Relaxed crystal structures

Ce2ThO6 (I4/mmm), relaxed in r2SCAN:
{"group": "I4/mmm", "cell": {"a": 3.886, "c": 16.481}, "sites": [["Ce", "4e", 0, 0, 0.3319], ["Th", "2a", 0, 0, 0], ["O", "4d", 0, 0.5, 0.25], ["O", "8g", 0, 0.5, 0.0855]]}

Ce2ThO6 (P-3m1), relaxed in r2SCAN:
{"group": "P-3m1", "cell": {"a": 3.891, "c": 9.494}, "sites": [["Th", "1a", 0, 0, 0], ["Ce", "2d", "1/3", "2/3", 0.3372], ["O", "2c", 0, 0, 0.2559], ["O", "2d", "1/3", "2/3", 0.0873], ["O", "2d", "1/3", "2/3", 0.5816]]}

CeTh2O6 (P-3m1), relaxed in PBEsol:
{"group": "P-3m1", "cell": {"a": 3.898, "c": 9.52}, "sites": [["Ce", "1a", 0, 0, 0], ["Th", "2d", "1/3", "2/3", 0.3298], ["O", "2c", 0, 0, 0.2449], ["O", "2d", "1/3", "2/3", 0.0794], ["O", "2d", "1/3", "2/3", 0.5847]]}
